Relaxed structures from a DFT study of these cases:
- the reaction Mg* + Hacnac(g) → Mg(acnac)* + H* (on O) (acnac = 4-iminopent-2-en-2-olate) at a top Mg atom (originally bonded to 5 O) on bare MgO(100)
- a top Mg atom (originally bonded to 5 O) carrying 1 acnac (the surface has 1 H on its O atoms; acnac = 4-iminopent-2-en-2-olate) on bare MgO(100)

They can include metastable forms and reference structures, such as a clean host or a free molecule. Learned potentials proposed many of the starting structures, and made any amorphous part.

A slab (C5H9Mg48NO49), relaxed in r2SCAN+rVV10 with the first 32 atoms held:
112
Lattice="11.8655 0 0 0 11.8655 0 0 0 25" pbc="T T F"
O 1.464 1.476 6
O 4.431 1.476 6
O 7.397 1.476 6
O 10.364 1.476 6
Mg 2.948 2.96 6.04
Mg 5.915 2.96 6.04
Mg 8.881 2.96 6.04
Mg 11.847 2.96 6.04
O 1.464 4.442 6
O 4.431 4.442 6
O 7.397 4.442 6
O 10.364 4.442 6
Mg 2.948 5.926 6.04
Mg 5.915 5.926 6.04
Mg 8.881 5.926 6.04
Mg 11.847 5.926 6.04
O 1.464 7.408 6
O 4.431 7.408 6
O 7.397 7.408 6
O 10.364 7.408 6
Mg 2.948 8.892 6.04
Mg 5.915 8.892 6.04
Mg 8.881 8.892 6.04
Mg 11.847 8.892 6.04
O 1.464 10.375 6
O 4.431 10.375 6
O 7.397 10.375 6
O 10.364 10.375 6
Mg 2.948 11.859 6.04
Mg 5.915 11.859 6.04
Mg 8.881 11.859 6.04
Mg 11.847 11.859 6.04
O 8.87 0.009 8.142
Mg 1.47 1.475 8.114
Mg 4.444 1.474 8.149
Mg 7.376 1.476 8.088
Mg 10.366 1.476 8.125
O 8.871 2.941 8.139
O 2.944 2.963 8.113
O 11.843 2.96 8.118
Mg 1.468 4.444 8.116
Mg 4.43 4.44 8.122
Mg 7.389 4.439 8.132
Mg 10.371 4.449 8.112
O 2.943 5.93 8.112
O 5.913 5.927 8.114
O 8.887 5.926 8.112
O 11.848 5.927 8.116
Mg 1.466 7.41 8.113
Mg 4.428 7.408 8.114
Mg 7.398 7.408 8.111
Mg 10.367 7.408 8.115
O 2.944 8.889 8.114
O 5.914 8.89 8.113
O 8.887 8.892 8.112
O 11.848 8.891 8.117
Mg 1.469 10.374 8.118
Mg 4.433 10.382 8.127
Mg 7.388 10.381 8.136
Mg 10.371 10.368 8.112
O 2.944 11.854 8.115
O 11.842 11.857 8.118
O 5.931 0.003 8.155
O 5.929 2.95 8.154
O 1.457 1.477 10.231
O 4.408 1.473 10.205
O 10.366 1.476 10.245
Mg 2.938 2.953 10.192
Mg 8.941 3.03 10.202
Mg 11.863 2.959 10.198
O 1.462 4.443 10.237
O 4.398 4.478 10.22
O 7.42 4.459 10.207
O 10.381 4.454 10.235
Mg 2.944 5.932 10.191
Mg 5.917 5.936 10.195
Mg 8.879 5.937 10.192
Mg 11.852 5.928 10.197
O 1.463 7.409 10.237
O 4.432 7.408 10.234
O 7.398 7.408 10.232
O 10.365 7.408 10.235
Mg 2.945 8.889 10.194
Mg 5.911 8.878 10.182
Mg 8.882 8.876 10.187
Mg 11.853 8.889 10.197
O 4.405 10.341 10.224
O 7.423 10.349 10.219
O 1.461 10.375 10.237
O 10.381 10.363 10.237
Mg 8.942 11.79 10.204
Mg 2.942 11.862 10.203
Mg 11.863 11.859 10.198
Mg 5.835 3.055 10.347
O 7.498 1.473 10.385
Mg 5.83 11.791 10.378
H 7.211 1.491 11.328
O 6.088 2.704 12.309
N 6.255 11.702 12.496
H 6.659 10.768 12.557
H 4.09 4.297 12.855
C 5.231 2.544 13.239
C 5.547 0.089 13.575
C 4.538 3.796 13.719
C 4.936 1.333 13.855
H 5.284 4.484 14.125
H 4.663 10.099 14.168
H 3.778 3.604 14.474
C 5.343 10.849 14.583
H 4.268 1.368 14.706
H 6.291 10.348 14.789
H 4.925 11.208 15.522

A slab (C5H9Mg48NO49), relaxed in r2SCAN+rVV10 with the first 32 atoms held:
112
Lattice="11.8655 0 0 0 11.8655 0 0 0 25" pbc="T T F"
O 1.464 1.476 6
O 4.431 1.476 6
O 7.397 1.476 6
O 10.364 1.476 6
Mg 2.948 2.96 6.04
Mg 5.915 2.96 6.04
Mg 8.881 2.96 6.04
Mg 11.847 2.96 6.04
O 1.464 4.442 6
O 4.431 4.442 6
O 7.397 4.442 6
O 10.364 4.442 6
Mg 2.948 5.926 6.04
Mg 5.915 5.926 6.04
Mg 8.881 5.926 6.04
Mg 11.847 5.926 6.04
O 1.464 7.408 6
O 4.431 7.408 6
O 7.397 7.408 6
O 10.364 7.408 6
Mg 2.948 8.892 6.04
Mg 5.915 8.892 6.04
Mg 8.881 8.892 6.04
Mg 11.847 8.892 6.04
O 1.464 10.375 6
O 4.431 10.375 6
O 7.397 10.375 6
O 10.364 10.375 6
Mg 2.948 11.859 6.04
Mg 5.915 11.859 6.04
Mg 8.881 11.859 6.04
Mg 11.847 11.859 6.04
Mg 1.469 1.475 8.117
Mg 4.433 1.482 8.126
Mg 7.388 1.481 8.137
Mg 10.371 1.468 8.112
O 2.943 2.955 8.114
O 8.87 2.975 8.142
O 11.842 2.958 8.118
Mg 1.47 4.441 8.114
Mg 4.444 4.44 8.15
Mg 7.375 4.442 8.09
Mg 10.366 4.442 8.125
O 2.944 5.929 8.114
O 8.871 5.908 8.138
O 11.843 5.926 8.118
Mg 1.468 7.41 8.117
Mg 4.43 7.407 8.122
Mg 7.389 7.405 8.132
Mg 10.371 7.416 8.111
O 2.943 8.896 8.112
O 5.913 8.894 8.114
O 8.887 8.892 8.112
O 11.848 8.893 8.116
Mg 1.466 10.376 8.113
Mg 4.428 10.375 8.114
Mg 7.398 10.374 8.11
Mg 10.367 10.374 8.114
O 2.944 11.855 8.114
O 5.914 11.856 8.113
O 8.887 11.858 8.112
O 11.848 11.857 8.116
O 5.931 2.969 8.156
O 5.928 5.917 8.154
O 4.405 1.442 10.222
O 7.423 1.449 10.22
O 1.461 1.476 10.237
O 10.381 1.463 10.237
Mg 8.941 2.89 10.204
Mg 2.942 2.962 10.201
Mg 11.863 2.959 10.198
O 1.457 4.442 10.231
O 4.408 4.44 10.207
O 10.366 4.442 10.245
Mg 2.938 5.919 10.194
Mg 11.862 5.925 10.198
Mg 8.941 5.995 10.2
O 1.461 7.409 10.237
O 4.398 7.445 10.222
O 7.42 7.425 10.205
O 10.381 7.421 10.234
Mg 2.943 8.898 10.191
Mg 5.916 8.904 10.195
Mg 8.879 8.903 10.191
Mg 11.852 8.895 10.197
O 1.463 10.375 10.237
O 4.432 10.375 10.233
O 7.398 10.374 10.232
O 10.365 10.374 10.235
Mg 5.911 11.845 10.181
Mg 8.882 11.841 10.187
Mg 2.946 11.855 10.195
Mg 11.853 11.855 10.197
Mg 5.834 6.024 10.346
Mg 5.83 2.894 10.382
O 7.499 4.433 10.381
H 7.208 4.486 11.323
O 6.127 5.658 12.299
N 6.236 2.777 12.508
H 6.637 1.843 12.567
H 4.156 7.279 12.892
C 5.295 5.519 13.259
C 5.596 3.063 13.614
C 4.638 6.788 13.744
C 5.005 4.322 13.895
H 5.409 7.474 14.105
H 5.976 1.101 14.443
H 3.909 6.618 14.534
C 5.437 2.016 14.69
H 4.378 1.769 14.808
H 4.37 4.373 14.771
H 5.786 2.387 15.655

A slab (C5H9Mg48NO49), relaxed in r2SCAN+rVV10 with the first 32 atoms held:
112
Lattice="11.8655 0 0 0 11.8655 0 0 0 25" pbc="T T F"
O 1.464 1.476 6
O 4.431 1.476 6
O 7.397 1.476 6
O 10.364 1.476 6
Mg 2.948 2.96 6.04
Mg 5.915 2.96 6.04
Mg 8.881 2.96 6.04
Mg 11.847 2.96 6.04
O 1.464 4.442 6
O 4.431 4.442 6
O 7.397 4.442 6
O 10.364 4.442 6
Mg 2.948 5.926 6.04
Mg 5.915 5.926 6.04
Mg 8.881 5.926 6.04
Mg 11.847 5.926 6.04
O 1.464 7.408 6
O 4.431 7.408 6
O 7.397 7.408 6
O 10.364 7.408 6
Mg 2.948 8.892 6.04
Mg 5.915 8.892 6.04
Mg 8.881 8.892 6.04
Mg 11.847 8.892 6.04
O 1.464 10.375 6
O 4.431 10.375 6
O 7.397 10.375 6
O 10.364 10.375 6
Mg 2.948 11.859 6.04
Mg 5.915 11.859 6.04
Mg 8.881 11.859 6.04
Mg 11.847 11.859 6.04
Mg 1.468 1.473 8.115
Mg 4.435 1.48 8.123
Mg 7.392 1.483 8.131
Mg 10.373 1.467 8.106
O 2.949 2.957 8.117
O 5.923 2.964 8.146
O 8.879 2.963 8.127
O 11.851 2.955 8.114
Mg 1.467 4.442 8.111
Mg 4.444 4.441 8.137
Mg 7.392 4.444 8.097
Mg 10.36 4.45 8.129
O 2.945 5.93 8.114
O 5.92 5.922 8.141
O 8.873 5.915 8.147
O 11.847 5.927 8.119
Mg 1.461 7.411 8.116
Mg 4.427 7.413 8.112
Mg 7.4 7.4 8.136
Mg 10.355 7.402 8.128
O 2.943 8.896 8.115
O 5.908 8.899 8.111
O 8.883 8.893 8.118
O 11.845 8.891 8.12
Mg 1.464 10.374 8.115
Mg 4.428 10.379 8.115
Mg 7.397 10.376 8.113
Mg 10.364 10.371 8.117
O 2.947 11.858 8.118
O 5.913 11.86 8.121
O 8.884 11.857 8.116
O 11.85 11.854 8.116
O 1.467 1.476 10.237
O 4.412 1.458 10.245
O 7.417 1.478 10.226
O 10.385 1.455 10.229
Mg 8.963 2.893 10.184
Mg 0 2.957 10.193
Mg 2.939 2.965 10.187
O 1.469 4.443 10.235
O 10.385 4.419 10.223
O 4.424 4.455 10.217
O 7.439 4.457 10.236
Mg 2.936 5.929 10.185
Mg 11.855 5.918 10.192
O 1.46 7.407 10.239
O 4.402 7.437 10.227
O 7.376 7.44 10.211
Mg 2.94 8.897 10.195
Mg 5.909 8.911 10.184
Mg 8.872 8.897 10.194
Mg 11.846 8.891 10.199
O 1.463 10.375 10.241
O 4.43 10.379 10.238
O 7.396 10.382 10.238
O 10.362 10.372 10.241
Mg 8.881 11.847 10.195
Mg 2.945 11.857 10.199
Mg 5.918 11.851 10.2
Mg 11.851 11.852 10.196
Mg 5.852 2.882 10.333
Mg 5.845 6.013 10.261
Mg 8.927 5.963 10.341
O 10.377 7.419 10.255
H 7.336 4.281 11.212
O 6.402 3.53 12.334
N 8.541 5.763 12.536
H 3.962 3.253 12.835
C 5.719 4.478 12.844
H 9.372 6.259 12.855
C 6.146 5.805 13.006
C 7.488 6.311 13.079
H 3.647 4.949 13.305
C 4.35 4.119 13.371
H 5.406 6.456 13.459
H 6.947 8.348 13.454
C 7.612 7.589 13.876
H 8.632 7.974 13.855
H 4.443 3.84 14.425
H 7.306 7.44 14.914

A slab (C5H9Mg48NO49), relaxed in r2SCAN+rVV10 with the first 32 atoms held:
112
Lattice="11.8655 0 0 0 11.8655 0 0 0 25" pbc="T T F"
O 1.464 1.476 6
O 4.431 1.476 6
O 7.397 1.476 6
O 10.364 1.476 6
Mg 2.948 2.96 6.04
Mg 5.915 2.96 6.04
Mg 8.881 2.96 6.04
Mg 11.847 2.96 6.04
O 1.464 4.442 6
O 4.431 4.442 6
O 7.397 4.442 6
O 10.364 4.442 6
Mg 2.948 5.926 6.04
Mg 5.915 5.926 6.04
Mg 8.881 5.926 6.04
Mg 11.847 5.926 6.04
O 1.464 7.408 6
O 4.431 7.408 6
O 7.397 7.408 6
O 10.364 7.408 6
Mg 2.948 8.892 6.04
Mg 5.915 8.892 6.04
Mg 8.881 8.892 6.04
Mg 11.847 8.892 6.04
O 1.464 10.375 6
O 4.431 10.375 6
O 7.397 10.375 6
O 10.364 10.375 6
Mg 2.948 11.859 6.04
Mg 5.915 11.859 6.04
Mg 8.881 11.859 6.04
Mg 11.847 11.859 6.04
Mg 1.471 1.472 8.119
Mg 4.439 1.459 8.132
Mg 7.379 1.461 8.138
Mg 10.37 1.464 8.111
O 2.943 2.965 8.113
O 5.929 2.981 8.15
O 8.876 2.986 8.132
O 11.843 2.962 8.118
Mg 1.469 4.439 8.113
Mg 4.432 4.429 8.134
Mg 7.388 4.428 8.064
Mg 10.368 4.441 8.124
O 2.948 5.93 8.115
O 5.934 5.914 8.139
O 8.863 5.908 8.148
O 11.842 5.927 8.121
Mg 1.466 7.413 8.117
Mg 4.42 7.422 8.11
Mg 7.399 7.418 8.124
Mg 10.372 7.419 8.115
O 2.944 8.89 8.115
O 5.915 8.883 8.119
O 8.882 8.884 8.121
O 11.847 8.89 8.117
Mg 1.47 10.378 8.116
Mg 4.443 10.395 8.136
Mg 7.382 10.396 8.134
Mg 10.363 10.377 8.117
O 2.939 11.853 8.112
O 5.913 11.857 8.117
O 8.891 11.854 8.111
O 11.848 11.856 8.114
O 1.456 1.476 10.234
O 4.376 1.469 10.19
O 7.447 1.492 10.168
O 10.388 1.465 10.231
Mg 8.947 2.883 10.19
Mg -0.001 2.953 10.198
Mg 2.94 2.952 10.2
O 1.464 4.444 10.237
O 10.36 4.443 10.248
O 4.435 4.466 10.224
Mg -0.001 5.926 10.199
Mg 2.938 5.925 10.191
Mg 5.847 5.995 10.188
Mg 8.947 5.993 10.21
O 1.464 7.408 10.238
O 4.419 7.42 10.235
O 7.395 7.401 10.248
O 10.377 7.421 10.243
Mg 2.945 8.901 10.197
Mg 5.909 8.919 10.19
Mg 8.879 8.915 10.2
Mg 11.853 8.901 10.199
O 1.46 10.373 10.238
O 4.417 10.354 10.233
O 7.408 10.36 10.244
O 10.367 10.375 10.236
Mg 2.955 11.855 10.205
Mg 8.87 11.852 10.198
Mg 11.853 11.855 10.197
Mg 5.83 2.834 10.315
Mg 5.918 0.02 10.436
O 7.462 4.516 10.433
H 7.184 4.248 11.345
O 6.265 3.097 12.267
N 5.778 0.036 12.597
H 5.896 10.907 12.79
H 4.594 5.025 12.98
C 5.427 3.09 13.24
C 5.174 0.575 13.62
C 4.878 1.962 13.825
C 5.059 4.447 13.785
H 5.97 4.976 14.078
H 4.381 4.407 14.636
H 4.897 10.507 14.558
H 4.239 2.157 14.678
C 4.72 11.562 14.766
H 3.653 11.705 14.951
H 5.239 11.832 15.689
